Relaxed structures: Fm-3m BaS(100) on P42/mnm FeGa3(001)

2 cells of BaS(100) on 1 of FeGa3(001), with [010] along [100]; the film is strained by −3.5% and −3.5% in the plane and +1.4% along its normal. The learned potential PET-MAD placed the film on the substrate, for up to three pairs of terminations. DFT then relaxed up to 6 Å on each side of the interface, with the rest of the substrate held and the rest of the film rigid, and the same atoms of each slab alone.

The interface (12 Ba, 14 Fe, 42 Ga and 12 S atoms), relaxed in r2SCAN+rVV10:
80
Lattice="6.1677 0 0 0 6.1677 0 0 0 53.76" pbc="T T F"
Ga 2.208 2.197 6.607
Ga 3.964 3.948 6.612
Ga 0.009 3.088 7.78
Ga 3.071 6.151 7.789
Fe 0.884 0.885 7.994
Fe 5.279 5.283 7.989
Ga 5.145 1.02 9.463
Ga 1.008 5.152 9.478
Ga 2.113 2.107 9.643
Ga 4.065 4.058 9.649
Fe 4.043 2.126 11.201
Ga 0.001 3.076 11.196
Fe 2.124 4.043 11.204
Ga 3.086 6.166 11.196
Ga 2.126 2.126 12.737
Ga 4.042 4.042 12.737
Ga 5.21 0.958 12.907
Ga 0.958 5.21 12.907
Ga 3.084 0 14.437
Fe 0.966 0.966 14.437
Ga 0 3.084 14.437
Fe 5.202 5.202 14.437
Ga 5.21 0.958 15.968
Ga 0.958 5.21 15.968
Ga 2.126 2.126 16.137
Ga 4.042 4.042 16.137
Ga 3.084 0 17.668
Fe 4.05 2.118 17.668
Ga 0 3.084 17.668
Fe 2.118 4.05 17.668
Ga 2.126 2.126 19.198
Ga 4.042 4.042 19.198
Ga 5.21 0.958 19.368
Ga 0.958 5.21 19.368
Ga 3.084 0 20.898
Fe 0.966 0.966 20.898
Ga 0 3.084 20.898
Fe 5.202 5.202 20.898
Ga 5.21 0.958 22.429
Ga 0.958 5.21 22.429
Ga 2.126 2.126 22.598
Ga 4.042 4.042 22.598
Ga 3.084 0.001 24.128
Fe 4.039 2.129 24.134
Ga 0 3.084 24.128
Fe 2.128 4.04 24.134
Ga 2.09 2.092 25.668
Ga 4.076 4.078 25.668
Ga 5.111 1.057 25.892
Ga 1.055 5.113 25.892
Fe 0.837 0.84 27.323
Fe 5.327 5.33 27.324
Ga 3.083 0.003 27.604
Ga -0.001 3.086 27.604
Ga 2.167 2.172 28.833
Ga 3.995 3.999 28.831
Ba 4.774 1.396 30.89
Ba 1.396 4.774 30.898
S 1.689 1.689 31.185
S 4.481 4.481 31.183
S 4.669 1.5 34.207
S 1.497 4.672 34.208
Ba 1.576 1.579 34.286
Ba 4.59 4.593 34.285
S 1.54 1.544 37.487
Ba 4.624 1.544 37.487
Ba 1.54 4.628 37.487
S 4.624 4.628 37.487
Ba 1.54 1.544 40.726
S 4.624 1.544 40.726
S 1.54 4.628 40.726
Ba 4.624 4.628 40.726
S 1.544 1.548 43.98
Ba 4.628 1.547 43.971
Ba 1.544 4.631 43.971
S 4.628 4.632 43.98
S 4.629 1.543 47.14
S 1.546 4.627 47.14
Ba 1.545 1.541 47.168
Ba 4.629 4.625 47.168

The strained slab of Fm-3m BaS(100) alone (12 Ba and 12 S atoms), relaxed in r2SCAN+rVV10:
24
Lattice="6.1677 0 0 0 6.1677 0 0 0 30.24" pbc="T T F"
S 1.542 1.548 7.084
Ba 4.624 1.545 7.06
Ba 1.541 4.629 7.061
S 4.625 4.63 7.084
S 4.62 1.547 10.244
S 1.532 4.635 10.244
Ba 4.615 4.628 10.25
Ba 1.537 1.551 10.25
S 1.533 1.546 13.499
Ba 4.617 1.546 13.499
Ba 1.533 4.63 13.499
S 4.617 4.63 13.499
Ba 1.533 1.546 16.739
S 4.617 1.546 16.739
S 1.533 4.63 16.739
Ba 4.617 4.63 16.739
Ba 4.621 1.549 19.984
S 1.537 1.551 19.993
Ba 1.537 4.633 19.984
S 4.621 4.634 19.993
Ba 1.538 1.544 23.18
S 4.622 1.545 23.152
S 1.538 4.629 23.152
Ba 4.621 4.627 23.18

The interface (12 Ba, 14 Fe, 42 Ga and 12 S atoms), relaxed in r2SCAN+rVV10:
80
Lattice="6.1677 0 0 0 6.1677 0 0 0 53.76" pbc="T T F"
Ga 5.197 1.046 6.622
Ga 4.296 3.467 6.725
Ga 0.485 3.198 7.804
Ga 2.995 6.121 7.758
Fe 5.194 5.211 7.943
Fe 0.89 0.898 8.082
Ga 5.188 0.991 9.53
Ga 0.973 5.196 9.519
Ga 2.158 2.087 9.65
Ga 4.057 4.047 9.648
Fe 4.046 2.122 11.217
Ga 0.004 3.089 11.192
Fe 2.128 4.041 11.225
Ga 3.091 6.158 11.199
Ga 2.126 2.126 12.751
Ga 4.042 4.042 12.751
Ga 5.21 0.958 12.921
Ga 0.958 5.21 12.921
Ga 3.084 0 14.451
Fe 0.966 0.966 14.451
Ga 0 3.084 14.451
Fe 5.202 5.202 14.451
Ga 5.21 0.958 15.982
Ga 0.958 5.21 15.982
Ga 2.126 2.126 16.151
Ga 4.042 4.042 16.151
Ga 3.084 0 17.682
Fe 4.05 2.118 17.682
Ga 0 3.084 17.682
Fe 2.118 4.05 17.682
Ga 2.126 2.126 19.212
Ga 4.042 4.042 19.212
Ga 5.21 0.958 19.382
Ga 0.958 5.21 19.382
Ga 3.084 0 20.912
Fe 0.966 0.966 20.912
Ga 0 3.084 20.912
Fe 5.202 5.202 20.912
Ga 5.21 0.958 22.442
Ga 0.958 5.21 22.442
Ga 2.126 2.126 22.612
Ga 4.042 4.042 22.612
Fe 4.051 2.116 24.143
Fe 2.124 4.044 24.147
Ga 6.166 3.113 24.158
Ga 3.064 6.162 24.151
Ga 2.116 2.11 25.676
Ga 4.051 4.027 25.708
Ga 5.169 0.965 25.796
Ga 1.012 5.174 25.911
Fe 5.277 5.295 27.3
Fe 0.911 0.975 27.413
Ga 6.117 3.123 27.518
Ga 3.015 5.856 27.531
Ga 2.683 2.232 28.533
Ga 5.061 0.912 28.841
S 2.047 3.405 30.824
Ba 5.09 3.677 30.77
Ba 1.943 0.324 31.007
S 5.057 0.592 31.261
S 1.977 0.443 34.217
Ba 1.999 3.529 34.15
S 5.084 3.609 34.164
Ba 5.063 0.515 34.294
Ba 1.984 0.496 37.446
S 5.067 0.496 37.446
S 1.984 3.579 37.446
Ba 5.067 3.579 37.446
S 1.984 0.496 40.685
Ba 5.067 0.496 40.685
Ba 1.984 3.579 40.685
S 5.067 3.579 40.685
Ba 1.988 0.498 43.931
S 5.071 0.5 43.94
S 1.987 3.584 43.94
Ba 5.071 3.582 43.931
S 1.989 0.495 47.099
Ba 5.072 0.493 47.127
Ba 1.988 3.576 47.127
S 5.073 3.578 47.099
